Relaxed structures from a DFT study of these cases:
- the reaction N-H* + Mo(NMe2)4 → N-Mo(NMe2)3* + HNMe2 (Mo(NMe2)4 = tetrakis(dimethylamido)molybdenum) on amorphous Si3N4 with 4.3 NH2 and 4.3 NH per nm²
- the reaction Mo(NMe2)4 → MoC8H24N4* (in which the surface's N-Si bond parts; Mo(NMe2)4 = tetrakis(dimethylamido)molybdenum) on amorphous Si3N4 with 4.3 NH2 and 4.3 NH per nm²
- tetrakis(dimethylamido)molybdenum adsorbed on amorphous Si3N4 with 4.3 NH2 and 4.3 NH per nm²

They can include metastable forms and reference structures, such as a clean host or a free molecule. Learned potentials proposed many of the starting structures, and made any amorphous part.

A slab (C8H52MoN50Si31), relaxed in r2SCAN+rVV10 with the first 39 atoms held:
142
Lattice="10.7284 0 0 0.5929 10.8538 0 0 0 32.5" pbc="T T F"
H 2.188 4.547 6
H 5.754 2.33 6.18
H 10.494 4.26 6.169
H 3.997 7.335 6.398
H 6.981 8.052 6.418
H 3.483 2.948 6.589
H 6.258 10.457 6.727
H 5.228 4.858 6.786
Si 1.007 4.578 6.898
H 1.956 8.568 7.009
H 10.335 1.802 7.178
N 3.734 6.919 7.282
Si 5.192 1.868 7.478
N 3.711 2.662 7.536
N 8.811 6.255 7.483
H 2.967 10.382 7.474
N 5.474 0.144 7.553
H 8.732 0.884 7.606
H 11.187 8.916 7.608
N 0.959 6.191 7.706
Si 7.428 7.49 7.714
N 8.138 0.096 7.828
Si 4.791 5.75 7.882
Si 2.231 7.385 7.867
N 10.335 8.554 8.019
N 1.193 3.546 8.276
Si 10.277 6.88 8.401
N 3.258 10.443 8.433
Si 10.619 2.415 8.501
N 6.178 6.616 8.522
Si 6.696 0.455 8.708
N 6.376 2.136 8.84
Si 2.89 3.427 8.774
Si 9.291 9.658 8.783
Si 8.696 4.95 8.914
N 7.897 8.588 8.904
N 9.094 3.269 8.985
N 3.942 4.813 9.137
N 2.371 7.853 9.543
Si 2.21 0.778 9.62
N 0.487 1.081 9.574
Si 3.507 9.25 9.63
Si 7.548 2.992 9.765
N 9.803 5.958 9.775
N 7.274 4.704 9.922
N 3.065 2.233 10.023
N 5.029 8.671 10.044
Si 6.717 8.966 10.107
Si 6.466 6.227 10.218
N 7.008 10.67 10.294
N 9.572 10.45 10.394
N 3.312 10.524 10.826
Si 10.516 0.104 10.949
Si 3.947 5.05 10.852
Si 1.938 7.04 11.13
N 7.086 7.626 11.145
N 8.072 2.149 11.193
N 5.044 6.254 11.216
Si 7.714 0.41 11.267
N 2.33 5.301 11.321
Si 10.005 5.672 11.429
Si 4.734 7.906 11.629
Si 3.621 2.377 11.689
H 5.584 3.63 11.656
N 10.549 4.03 11.7
N 0.824 9.512 11.748
N 4.584 3.75 11.757
N 11.084 6.943 11.837
Si 9.54 2.654 12.128
N 3.048 7.955 12.15
N 10.533 1.244 12.278
Si 4.169 10.577 12.326
Si 1.418 4.2 12.368
N 8.614 5.794 12.404
N 4.53 1.13 12.493
N 2.188 2.656 12.619
Si 7.872 7.313 12.684
Si 10.512 8.402 12.671
N 5.173 9.214 12.726
H 6.151 9.491 12.706
N 7.262 0.246 12.932
Si 2.046 9.214 12.921
H 8.438 5.033 13.047
N 8.917 8.548 13.045
Si 1.256 1.326 13.294
H 8.191 10.165 13.277
N 2.793 10.698 13.368
Si 5.908 1.089 13.551
H 6.17 6.096 13.649
N 8.99 3.085 13.723
H 7.136 3.102 13.815
H 5.497 3.378 13.85
N 6.699 6.921 13.915
N 1.197 4.8 13.995
H 0.821 5.742 14.015
N 0.906 8.603 14.024
N 6.226 2.719 14.118
H 9.666 3.685 14.187
H 6.015 7.624 14.161
H 8.84 2.275 14.317
H 2.046 4.795 14.548
H 1.047 7.936 14.765
N 0.957 1.727 14.935
H 6.779 9.182 14.867
H 3.776 3.036 14.975
H 0.671 2.677 15.132
N 5.626 0.362 15.185
H 3.569 0.916 15.336
H 4.455 10.035 15.264
H 8.323 5.213 15.382
H 8.092 10.214 15.398
H 0.448 1.056 15.494
C 7.025 10.021 15.512
H 4.022 4.699 15.567
C 4.244 0.127 15.656
H 6.606 5.087 15.738
C 3.849 3.652 15.869
C 7.598 4.941 16.156
Mo 6.457 2.172 16.377
H 2.872 3.605 16.366
H 9.877 3.709 16.521
H 6.82 9.731 16.542
N 7.773 3.581 16.626
H 4.242 0.083 16.747
N 4.893 3.198 16.775
H 7.727 5.652 16.985
C 9.081 3.405 17.217
H 8.515 0.402 17.312
H 9.259 2.371 17.508
H 4.865 4.982 17.904
N 6.61 1.042 17.955
C 4.777 3.897 18.05
H 9.185 4.032 18.114
C 7.835 0.29 18.163
H 8.238 10.069 18.284
H 3.801 3.706 18.517
H 5.566 3.575 18.728
H 4.688 1.235 18.766
H 5.941 10.44 18.845
C 5.597 0.656 18.919
H 8.363 0.642 19.059
H 5.957 0.831 19.942

A slab (C8H52MoN50Si31), relaxed in r2SCAN+rVV10 with the first 39 atoms held:
142
Lattice="10.7284 0 0 0.5929 10.8538 0 0 0 32.5" pbc="T T F"
H 2.188 4.547 6
H 5.754 2.33 6.18
H 10.494 4.26 6.169
H 3.997 7.335 6.398
H 6.981 8.052 6.418
H 3.483 2.948 6.589
H 6.258 10.457 6.727
H 5.228 4.858 6.786
Si 1.007 4.578 6.898
H 1.956 8.568 7.009
H 10.335 1.802 7.178
N 3.734 6.919 7.282
Si 5.192 1.868 7.478
N 3.711 2.662 7.536
N 8.811 6.255 7.483
H 2.967 10.382 7.474
N 5.474 0.144 7.553
H 8.732 0.884 7.606
H 11.187 8.916 7.608
N 0.959 6.191 7.706
Si 7.428 7.49 7.714
N 8.138 0.096 7.828
Si 4.791 5.75 7.882
Si 2.231 7.385 7.867
N 10.335 8.554 8.019
N 1.193 3.546 8.276
Si 10.277 6.88 8.401
N 3.258 10.443 8.433
Si 10.619 2.415 8.501
N 6.178 6.616 8.522
Si 6.696 0.455 8.708
N 6.376 2.136 8.84
Si 2.89 3.427 8.774
Si 9.291 9.658 8.783
Si 8.696 4.95 8.914
N 7.897 8.588 8.904
N 9.094 3.269 8.985
N 3.942 4.813 9.137
N 2.371 7.853 9.543
Si 2.251 0.796 9.614
N 0.532 1.129 9.585
Si 3.481 9.268 9.634
Si 7.495 3.032 9.833
N 9.793 5.967 9.773
N 7.277 4.744 9.898
N 3.078 2.26 9.991
N 4.976 8.629 9.998
Si 6.637 8.921 10.04
Si 6.423 6.204 10.214
N 9.711 10.444 10.347
N 7.133 10.53 10.341
Si 3.919 5.098 10.827
N 3.399 10.561 10.805
Si 10.572 0.236 10.978
Si 1.966 7.087 11.105
N 7.045 7.593 11.095
N 5.013 6.289 11.247
N 2.299 5.354 11.306
N 7.785 2.457 11.448
Si 10.028 5.761 11.422
Si 8.449 10.322 11.512
Si 3.652 2.454 11.612
N 4.646 3.791 11.587
Si 4.676 7.946 11.617
N 11.093 7.08 11.699
N 10.502 4.13 11.771
N 0.985 9.738 11.91
N 4.726 1.264 12.231
N 3.022 7.981 12.162
N 10.485 1.404 12.279
Si 9.428 2.785 12.25
Si 4.324 10.713 12.265
Si 1.415 4.244 12.362
Si 10.634 8.559 12.449
N 8.953 8.862 12.417
Si 6.438 1.764 12.521
H 5.104 4.006 12.468
N 8.746 6.037 12.522
Si 7.917 7.51 12.541
N 2.225 2.727 12.567
N 5.225 9.286 12.58
N 7.377 0.385 12.881
Si 1.275 1.417 13.248
H 8.511 5.29 13.165
Si 2.228 9.244 13.203
N 2.33 0.029 13.328
H 5.857 9.152 13.357
H 7.859 10.685 13.717
N 6.205 2.87 13.814
N 9.045 3.242 13.895
N 1.214 4.768 14.01
N 7.018 7.618 14.027
N 0.782 8.399 13.988
H 1.018 7.411 14.051
H 7.01 3.341 14.204
H 0.645 5.571 14.234
H 9.838 3.745 14.284
H 6.487 6.793 14.279
H 8.851 2.448 14.497
H 5.471 2.678 14.477
H 2.005 4.716 14.635
H 2.86 6.735 14.561
H 4.508 7.342 14.593
H 10.079 10.601 14.58
H 7.592 7.875 14.82
N 0.854 1.657 14.906
H 9.755 7.054 14.899
H 4.949 9.762 14.947
N 3.047 8.804 15.001
C 3.532 7.414 15.081
H 0.491 2.565 15.16
H 1.634 1.446 15.516
H 8.638 10.077 15.502
C 4.074 9.674 15.593
C 9.609 10.602 15.559
H 3.681 10.675 15.749
H 8.798 0.793 15.826
H 9.727 5.56 15.851
C 9.797 6.656 15.909
H 3.648 7.087 16.121
Mo 1.191 8.774 16.226
H 8.9 6.998 16.452
N 11.008 7.072 16.603
H 4.404 9.264 16.551
N 10.46 10.001 16.558
H 1.141 0.348 17.758
H 11.002 5.387 17.865
C 10.978 6.484 17.935
N 2.205 9.154 17.85
H 8.856 9.721 17.911
C 9.869 10.147 17.881
H 2.828 0.007 18.215
H 9.189 0.355 18.154
H 3.053 7.264 18.229
C 2.379 10.526 18.32
H 1.096 6.808 18.531
H 10.056 6.751 18.474
C 3.077 8.281 18.619
H 4.12 8.629 18.603
H 10.475 9.642 18.633
H 2.123 10.604 19.386
H 2.77 8.254 19.675

A slab (C8H52MoN50Si31), relaxed in r2SCAN+rVV10 with the first 39 atoms held:
142
Lattice="10.7284 0 0 0.5929 10.8538 0 0 0 32.5" pbc="T T F"
H 2.188 4.547 6
H 5.754 2.33 6.18
H 10.494 4.26 6.169
H 3.997 7.335 6.398
H 6.981 8.052 6.418
H 3.483 2.948 6.589
H 6.258 10.457 6.727
H 5.228 4.858 6.786
Si 1.007 4.578 6.898
H 1.956 8.568 7.009
H 10.335 1.802 7.178
N 3.734 6.919 7.282
Si 5.192 1.868 7.478
N 3.711 2.662 7.536
N 8.811 6.255 7.483
H 2.967 10.382 7.474
N 5.474 0.144 7.553
H 8.732 0.884 7.606
H 11.187 8.916 7.608
N 0.959 6.191 7.706
Si 7.428 7.49 7.714
N 8.138 0.096 7.828
Si 4.791 5.75 7.882
Si 2.231 7.385 7.867
N 10.335 8.554 8.019
N 1.193 3.546 8.276
Si 10.277 6.88 8.401
N 3.258 10.443 8.433
Si 10.619 2.415 8.501
N 6.178 6.616 8.522
Si 6.696 0.455 8.708
N 6.376 2.136 8.84
Si 2.89 3.427 8.774
Si 9.291 9.658 8.783
Si 8.696 4.95 8.914
N 7.897 8.588 8.904
N 9.094 3.269 8.985
N 3.942 4.813 9.137
N 2.371 7.853 9.543
Si 2.259 0.798 9.611
N 0.541 1.143 9.561
Si 3.474 9.263 9.639
Si 7.495 3.03 9.847
N 9.785 5.981 9.784
N 7.281 4.75 9.908
N 3.077 2.263 9.998
N 4.976 8.639 9.984
Si 6.624 8.933 10.009
Si 6.407 6.203 10.218
N 7.106 10.534 10.34
N 9.658 10.529 10.297
Si 3.925 5.07 10.829
N 3.401 10.566 10.812
Si 10.535 0.266 10.898
Si 2.006 7.063 11.113
N 4.998 6.27 11.228
N 6.934 7.643 11.153
N 2.313 5.329 11.309
Si 10.04 5.756 11.436
N 7.781 2.453 11.466
Si 8.443 10.298 11.479
Si 3.644 2.439 11.628
N 4.649 3.769 11.607
Si 4.787 7.946 11.625
N 0.967 9.676 11.612
N 0.414 7.034 11.747
N 10.499 4.11 11.759
N 3.083 8.012 12.137
N 4.72 1.246 12.242
N 10.475 1.354 12.27
Si 9.435 2.767 12.263
N 8.986 8.82 12.284
Si 4.328 10.7 12.28
Si 1.41 4.231 12.369
Si 10.653 8.549 12.399
Si 6.437 1.73 12.534
H 5.096 4 12.49
N 8.766 6.058 12.544
N 2.205 2.697 12.579
Si 7.906 7.515 12.565
N 5.222 9.282 12.684
Si 2.139 9.345 12.845
H 6.184 9.569 12.839
N 7.27 0.26 12.858
H 8.405 5.27 13.07
Si 1.257 1.388 13.273
N 2.909 10.818 13.335
H 7.646 0.016 13.762
N 6.248 2.794 13.849
N 9.077 3.221 13.907
N 0.86 8.761 13.865
N 1.196 4.814 13.996
N 7.03 7.495 14.023
H 0.753 5.724 14.056
H 5.163 5.784 14.122
H 7.042 3.31 14.203
H 9.843 3.784 14.272
H 6.258 8.092 14.27
H 8.945 2.441 14.542
H 5.516 2.633 14.522
H 2.034 4.836 14.562
H 0.996 8.054 14.573
H 3.621 6.465 14.666
H 7.459 7.09 14.84
N 0.83 1.648 14.914
H 3.996 4.738 14.943
C 4.414 5.759 14.925
H 6.151 10.385 15.079
H 0.702 2.603 15.217
H 4.43 10.162 15.433
H 1.427 1.152 15.561
H 6.841 5.141 15.772
C 5.411 10.299 15.889
N 4.987 6.084 16.22
H 4.821 0.407 16.428
H 0.894 7.173 16.415
H 7.816 9.265 16.451
H 1.395 9.639 16.496
C 6.066 5.171 16.554
H 5.691 4.14 16.665
N 5.72 9.211 16.798
H 2.18 6.049 16.9
N 2.71 8.077 17.036
C 1.72 7.014 17.124
Mo 4.599 7.687 17.255
C 7.09 9.302 17.278
C 2.108 9.378 17.29
H 2.884 10.145 17.319
H 6.533 5.46 17.498
H 7.257 10.248 17.815
H 7.308 8.483 17.967
H 1.264 6.958 18.124
H 1.565 9.398 18.248
H 4.517 5.287 19.018
N 4.917 7.341 19.136
H 5.214 9.361 19.618
C 4.681 6.058 19.773
C 5.066 8.403 20.119
H 5.543 5.759 20.387
H 3.804 6.084 20.437
H 5.936 8.217 20.764
H 4.186 8.485 20.774

A slab (C8H52MoN50Si31), relaxed in r2SCAN+rVV10 with the first 39 atoms held:
142
Lattice="10.7284 0 0 0.5929 10.8538 0 0 0 32.5" pbc="T T F"
H 2.188 4.547 6
H 5.754 2.33 6.18
H 10.494 4.26 6.169
H 3.997 7.335 6.398
H 6.981 8.052 6.418
H 3.483 2.948 6.589
H 6.258 10.457 6.727
H 5.228 4.858 6.786
Si 1.007 4.578 6.898
H 1.956 8.568 7.009
H 10.335 1.802 7.178
N 3.734 6.919 7.282
Si 5.192 1.868 7.478
N 3.711 2.662 7.536
N 8.811 6.255 7.483
H 2.967 10.382 7.474
N 5.474 0.144 7.553
H 8.732 0.884 7.606
H 11.187 8.916 7.608
N 0.959 6.191 7.706
Si 7.428 7.49 7.714
N 8.138 0.096 7.828
Si 4.791 5.75 7.882
Si 2.231 7.385 7.867
N 10.335 8.554 8.019
N 1.193 3.546 8.276
Si 10.277 6.88 8.401
N 3.258 10.443 8.433
Si 10.619 2.415 8.501
N 6.178 6.616 8.522
Si 6.696 0.455 8.708
N 6.376 2.136 8.84
Si 2.89 3.427 8.774
Si 9.291 9.658 8.783
Si 8.696 4.95 8.914
N 7.897 8.588 8.904
N 9.094 3.269 8.985
N 3.942 4.813 9.137
N 2.371 7.853 9.543
Si 2.239 0.799 9.607
N 0.525 1.133 9.586
Si 3.465 9.271 9.644
Si 7.492 3.033 9.84
N 9.784 5.978 9.778
N 7.28 4.752 9.907
N 3.073 2.259 9.987
N 4.971 8.654 9.996
Si 6.625 8.932 10.011
Si 6.408 6.207 10.216
N 9.718 10.438 10.336
N 7.136 10.531 10.337
Si 3.919 5.085 10.827
N 3.352 10.567 10.81
Si 10.575 0.226 10.982
Si 2 7.092 11.118
N 6.961 7.638 11.135
N 4.997 6.283 11.224
N 2.308 5.35 11.317
Si 10.036 5.768 11.426
N 7.772 2.449 11.454
Si 8.459 10.278 11.493
Si 3.642 2.446 11.609
N 4.649 3.776 11.591
Si 4.749 7.952 11.631
N 0.395 7.065 11.706
N 10.495 4.128 11.761
N 0.98 9.726 11.918
N 4.698 1.238 12.216
Si 9.419 2.786 12.248
N 3.066 8.003 12.164
N 10.466 1.395 12.285
Si 4.264 10.708 12.274
Si 1.407 4.24 12.357
Si 10.64 8.537 12.447
N 8.962 8.819 12.366
Si 6.412 1.725 12.509
H 5.091 4.009 12.475
N 8.764 6.05 12.542
N 2.212 2.718 12.56
Si 7.889 7.495 12.563
N 5.202 9.302 12.668
N 7.259 0.272 12.842
H 6.165 9.618 12.755
H 8.422 5.251 13.064
Si 2.222 9.223 13.223
Si 1.257 1.42 13.26
N 2.297 0.02 13.355
N 6.216 2.773 13.84
H 8.117 10.83 13.767
N 9.027 3.261 13.882
N 1.193 4.759 14.007
N 6.945 7.408 13.992
N 0.775 8.385 13.994
H 1.002 7.397 14.074
H 6.971 3.351 14.18
H 0.6 5.549 14.216
H 9.82 3.761 14.274
H 6.316 8.149 14.257
H 8.82 2.486 14.502
H 5.438 2.659 14.467
H 1.991 4.751 14.626
H 2.816 6.707 14.557
H 4.479 7.25 14.586
H 10.159 10.61 14.563
H 7.378 6.988 14.8
N 0.836 1.715 14.908
H 9.745 7.073 14.91
H 4.948 9.707 14.913
N 3.048 8.767 15.001
H 0.629 2.676 15.146
C 3.507 7.367 15.076
H 1.536 1.364 15.546
H 8.737 9.998 15.462
C 9.666 10.59 15.531
C 4.095 9.622 15.588
H 8.793 0.768 15.786
H 3.714 10.626 15.761
H 9.699 5.579 15.869
C 9.772 6.675 15.922
H 3.612 7.037 16.117
Mo 1.217 8.755 16.246
H 8.869 7.029 16.447
H 4.432 9.199 16.538
N 10.541 10.05 16.549
N 10.971 7.091 16.635
H 1.26 0.307 17.81
H 10.909 5.442 17.944
N 2.245 9.095 17.868
H 8.939 9.803 17.915
C 9.948 10.238 17.867
C 10.894 6.541 17.982
H 9.258 0.455 18.098
H 2.999 7.162 18.226
H 3.531 10.747 18.239
C 2.479 10.452 18.354
H 9.957 6.83 18.484
H 0.994 6.874 18.597
C 3.087 8.176 18.616
H 4.146 8.468 18.577
H 10.558 9.768 18.638
H 2.24 10.525 19.424
H 2.802 8.163 19.678

A slab (C8H52MoN50Si31), relaxed in r2SCAN+rVV10 with the first 39 atoms held:
142
Lattice="10.7284 0 0 0.5929 10.8538 0 0 0 32.5" pbc="T T F"
H 2.188 4.547 6
H 5.754 2.33 6.18
H 10.494 4.26 6.169
H 3.997 7.335 6.398
H 6.981 8.052 6.418
H 3.483 2.948 6.589
H 6.258 10.457 6.727
H 5.228 4.858 6.786
Si 1.007 4.578 6.898
H 1.956 8.568 7.009
H 10.335 1.802 7.178
N 3.734 6.919 7.282
Si 5.192 1.868 7.478
N 3.711 2.662 7.536
N 8.811 6.255 7.483
H 2.967 10.382 7.474
N 5.474 0.144 7.553
H 8.732 0.884 7.606
H 11.187 8.916 7.608
N 0.959 6.191 7.706
Si 7.428 7.49 7.714
N 8.138 0.096 7.828
Si 4.791 5.75 7.882
Si 2.231 7.385 7.867
N 10.335 8.554 8.019
N 1.193 3.546 8.276
Si 10.277 6.88 8.401
N 3.258 10.443 8.433
Si 10.619 2.415 8.501
N 6.178 6.616 8.522
Si 6.696 0.455 8.708
N 6.376 2.136 8.84
Si 2.89 3.427 8.774
Si 9.291 9.658 8.783
Si 8.696 4.95 8.914
N 7.897 8.588 8.904
N 9.094 3.269 8.985
N 3.942 4.813 9.137
N 2.371 7.853 9.543
Si 2.205 0.773 9.616
N 0.483 1.08 9.572
Si 3.51 9.248 9.628
Si 7.553 2.99 9.762
N 9.799 5.964 9.776
N 7.273 4.702 9.918
N 3.057 2.227 10.012
N 5.031 8.662 10.03
Si 6.715 8.968 10.108
Si 6.471 6.226 10.226
N 7.007 10.671 10.294
N 9.57 10.449 10.399
Si 3.941 5.057 10.849
N 3.317 10.524 10.822
Si 10.514 0.107 10.951
Si 1.945 7.045 11.134
N 8.068 2.148 11.191
N 5.05 6.249 11.23
N 7.074 7.634 11.163
Si 7.708 0.406 11.274
N 2.331 5.304 11.334
H 5.553 3.561 11.439
Si 10.006 5.679 11.429
Si 4.752 7.91 11.626
Si 3.598 2.379 11.673
N 4.592 3.735 11.713
N 10.538 4.034 11.693
N 0.849 9.52 11.744
N 11.094 6.945 11.842
Si 9.53 2.66 12.13
N 3.063 7.958 12.146
N 10.526 1.246 12.28
Si 4.183 10.581 12.313
Si 1.406 4.199 12.37
N 8.606 5.813 12.388
N 4.521 1.145 12.476
N 2.177 2.654 12.605
Si 7.912 7.354 12.688
Si 10.539 8.415 12.668
N 5.184 9.225 12.699
H 6.164 9.489 12.739
N 7.225 0.288 12.94
Si 2.07 9.219 12.919
N 8.948 8.601 13.024
H 8.501 5.13 13.125
Si 1.258 1.326 13.291
H 8.171 10.244 13.34
H 5.549 3.459 13.432
N 2.814 10.706 13.372
Si 5.888 1.184 13.527
N 8.992 3.066 13.744
H 6.052 6.455 13.823
H 7.093 3.164 13.945
N 6.115 2.849 14.028
N 1.198 4.724 14.014
N 6.854 7.037 14.019
N 0.931 8.61 14.022
H 4.614 5.01 14.083
H 0.968 5.703 14.14
H 9.692 3.656 14.189
H 8.913 2.223 14.304
H 1.989 4.471 14.597
H 6.552 7.826 14.571
H 1.066 7.947 14.768
N 0.934 1.703 14.936
H 3.423 5.981 14.922
H 0.627 2.642 15.148
C 4.279 5.311 15.074
H 5.419 9.494 15.064
N 5.605 0.614 15.237
H 4.203 10.748 15.26
H 0.408 1.013 15.456
H 7.896 3.968 15.548
H 7.838 10.111 15.48
H 5.069 5.894 15.566
C 5.198 10.434 15.572
H 7.663 0.972 15.66
C 6.896 0.224 15.862
N 3.902 4.153 15.886
Mo 5.157 2.672 16.188
C 7.716 4.292 16.565
H 7.598 5.383 16.554
H 5.212 10.272 16.65
H 2.17 5.09 16.652
H 2.449 1.646 16.822
H 6.761 0.145 16.942
C 3.099 4.627 17.013
N 6.549 3.626 17.133
H 8.607 4.06 17.168
H 3.633 5.394 17.595
C 2.971 1.323 17.725
N 4.368 1.739 17.687
H 2.834 3.812 17.68
H 2.872 0.233 17.808
C 6.332 4.142 18.484
H 6.269 5.238 18.475
H 2.472 1.757 18.603
H 5.05 0.048 18.779
C 5.095 1.147 18.801
H 6.14 1.455 18.787
H 5.414 3.748 18.914
H 7.174 3.874 19.137
H 4.652 1.461 19.756

A slab (C8H52MoN50Si31), relaxed in r2SCAN+rVV10 with the first 39 atoms held:
142
Lattice="10.7284 0 0 0.5929 10.8538 0 0 0 32.5" pbc="T T F"
H 2.188 4.547 6
H 5.754 2.33 6.18
H 10.494 4.26 6.169
H 3.997 7.335 6.398
H 6.981 8.052 6.418
H 3.483 2.948 6.589
H 6.258 10.457 6.727
H 5.228 4.858 6.786
Si 1.007 4.578 6.898
H 1.956 8.568 7.009
H 10.335 1.802 7.178
N 3.734 6.919 7.282
Si 5.192 1.868 7.478
N 3.711 2.662 7.536
N 8.811 6.255 7.483
H 2.967 10.382 7.474
N 5.474 0.144 7.553
H 8.732 0.884 7.606
H 11.187 8.916 7.608
N 0.959 6.191 7.706
Si 7.428 7.49 7.714
N 8.138 0.096 7.828
Si 4.791 5.75 7.882
Si 2.231 7.385 7.867
N 10.335 8.554 8.019
N 1.193 3.546 8.276
Si 10.277 6.88 8.401
N 3.258 10.443 8.433
Si 10.619 2.415 8.501
N 6.178 6.616 8.522
Si 6.696 0.455 8.708
N 6.376 2.136 8.84
Si 2.89 3.427 8.774
Si 9.291 9.658 8.783
Si 8.696 4.95 8.914
N 7.897 8.588 8.904
N 9.094 3.269 8.985
N 3.942 4.813 9.137
N 2.371 7.853 9.543
Si 2.268 0.796 9.616
N 0.548 1.145 9.561
Si 3.487 9.259 9.629
Si 7.494 3.03 9.839
N 9.794 5.969 9.789
N 7.275 4.743 9.894
N 3.081 2.264 10.001
N 4.981 8.622 9.99
Si 6.637 8.921 10.039
Si 6.424 6.202 10.219
N 7.105 10.533 10.342
N 9.652 10.541 10.299
Si 3.918 5.09 10.822
N 3.434 10.559 10.806
Si 10.531 0.276 10.891
Si 1.971 7.062 11.101
N 7.013 7.603 11.123
N 5.009 6.278 11.24
N 2.296 5.339 11.277
Si 10.028 5.747 11.449
N 7.781 2.46 11.459
Si 8.438 10.345 11.493
Si 3.652 2.446 11.629
N 4.638 3.788 11.603
Si 4.716 7.941 11.613
N 0.976 9.688 11.596
N 10.515 4.112 11.807
N 0.389 7.046 11.76
N 3.041 7.994 12.132
N 4.74 1.264 12.245
N 10.477 1.36 12.268
Si 9.426 2.777 12.27
N 8.989 8.87 12.32
Si 4.379 10.702 12.265
Si 1.447 4.258 12.39
Si 10.655 8.578 12.401
Si 6.45 1.764 12.545
H 5.08 4.037 12.48
N 8.716 6.035 12.517
N 2.221 2.699 12.59
Si 7.938 7.538 12.551
N 5.238 9.269 12.604
Si 2.153 9.368 12.827
N 7.39 0.379 12.886
Si 1.263 1.397 13.227
H 8.592 5.344 13.25
N 2.94 10.836 13.312
H 5.896 9.157 13.37
H 7.894 10.673 13.722
N 6.207 2.797 13.882
N 9.002 3.223 13.899
N 0.868 8.809 13.864
N 1.508 4.952 13.965
H 5.306 5.73 14.021
H 1.078 5.856 14.1
N 7.177 7.837 14.071
H 6.858 3.509 14.171
H 8.527 2.499 14.426
H 5.319 2.819 14.355
H 9.845 3.459 14.414
H 6.506 7.234 14.527
H 3.852 6.587 14.568
H 1.007 8.105 14.574
H 1.296 4.327 14.732
N 0.774 1.803 14.841
H 7.805 8.211 14.77
C 4.596 5.844 14.858
H 4.068 4.885 14.954
H 10.686 1.288 15.148
H 6.147 10.491 15.077
H 4.436 10.163 15.411
H 1.512 1.631 15.515
H 7.119 5.298 15.641
C 5.397 10.387 15.876
N 5.251 6.215 16.102
H 4.731 0.518 16.365
C 6.344 5.313 16.425
H 1.059 7.152 16.376
H 5.983 4.279 16.539
H 1.487 9.613 16.556
H 7.858 9.641 16.572
H 2.387 6.044 16.758
N 5.764 9.365 16.837
N 2.852 8.075 17.024
C 1.902 6.975 17.061
Mo 4.754 7.744 17.211
C 2.21 9.342 17.339
H 6.818 5.61 17.363
C 7.096 9.596 17.368
H 2.959 10.133 17.397
H 7.147 10.556 17.903
H 1.467 6.841 18.063
H 7.372 8.804 18.066
H 1.67 9.301 18.297
H 4.766 5.25 18.838
N 5.08 7.311 19.071
C 4.89 5.984 19.635
H 5.276 9.311 19.671
C 5.154 8.321 20.114
H 5.758 5.687 20.241
H 4.007 5.939 20.289
H 4.251 8.331 20.741
H 6.009 8.135 20.778

A slab (H28N46Si31), relaxed in r2SCAN+rVV10 with the first 39 atoms held:
105
Lattice="10.7284 0 0 0.5929 10.8538 0 0 0 32.5" pbc="T T F"
H 2.188 4.547 6
H 5.754 2.33 6.18
H 10.494 4.26 6.169
H 3.997 7.335 6.398
H 6.981 8.052 6.418
H 3.483 2.948 6.589
H 6.258 10.457 6.727
H 5.228 4.858 6.786
Si 1.007 4.578 6.898
H 1.956 8.568 7.009
H 10.335 1.802 7.178
N 3.734 6.919 7.282
Si 5.192 1.868 7.478
N 3.711 2.662 7.536
N 8.811 6.255 7.483
H 2.967 10.382 7.474
N 5.474 0.144 7.553
H 8.732 0.884 7.606
H 11.187 8.916 7.608
N 0.959 6.191 7.706
Si 7.428 7.49 7.714
N 8.138 0.096 7.828
Si 4.791 5.75 7.882
Si 2.231 7.385 7.867
N 10.335 8.554 8.019
N 1.193 3.546 8.276
Si 10.277 6.88 8.401
N 3.258 10.443 8.433
Si 10.619 2.415 8.501
N 6.178 6.616 8.522
Si 6.696 0.455 8.708
N 6.376 2.136 8.84
Si 2.89 3.427 8.774
Si 9.291 9.658 8.783
Si 8.696 4.95 8.914
N 7.897 8.588 8.904
N 9.094 3.269 8.985
N 3.942 4.813 9.137
N 2.371 7.853 9.543
Si 2.256 0.797 9.612
N 0.537 1.14 9.561
Si 3.472 9.264 9.641
Si 7.495 3.03 9.846
N 9.789 5.978 9.785
N 7.28 4.75 9.907
N 3.078 2.261 9.994
N 4.974 8.642 9.99
Si 6.622 8.932 10.008
Si 6.404 6.203 10.217
N 7.104 10.533 10.341
N 9.654 10.519 10.303
Si 3.922 5.075 10.826
N 3.396 10.567 10.814
Si 10.532 0.262 10.9
Si 2.002 7.067 11.114
N 6.935 7.642 11.148
N 4.995 6.274 11.226
N 2.307 5.333 11.293
Si 10.041 5.755 11.439
N 7.783 2.455 11.467
Si 8.437 10.294 11.485
Si 3.645 2.439 11.623
N 4.642 3.773 11.606
Si 4.783 7.948 11.63
N 0.96 9.67 11.616
N 10.506 4.113 11.776
N 0.41 7.036 11.756
N 3.079 8.013 12.142
N 4.72 1.247 12.239
N 10.473 1.352 12.269
Si 9.439 2.766 12.266
N 8.97 8.815 12.307
Si 4.324 10.701 12.285
Si 1.424 4.234 12.365
Si 10.642 8.549 12.41
Si 6.436 1.735 12.534
H 5.096 4.004 12.485
N 8.76 6.048 12.539
N 2.204 2.692 12.571
Si 7.892 7.499 12.564
N 5.222 9.286 12.694
H 6.185 9.579 12.833
N 7.269 0.267 12.86
Si 2.133 9.346 12.851
H 8.394 5.258 13.056
Si 1.256 1.389 13.269
N 2.906 10.818 13.338
H 7.624 0.008 13.768
N 6.243 2.808 13.844
N 9.079 3.214 13.911
N 0.849 8.773 13.871
N 1.289 4.833 13.997
N 6.972 7.423 14
H 0.93 5.78 14.057
H 7.048 3.308 14.2
H 6.223 8.054 14.235
H 9.829 3.797 14.273
H 8.975 2.43 14.545
H 5.52 2.634 14.523
H 2.151 4.788 14.526
H 0.949 8.104 14.619
H 7.399 7.011 14.815
N 0.826 1.669 14.907
H 0.731 2.631 15.203
H 1.401 1.157 15.56
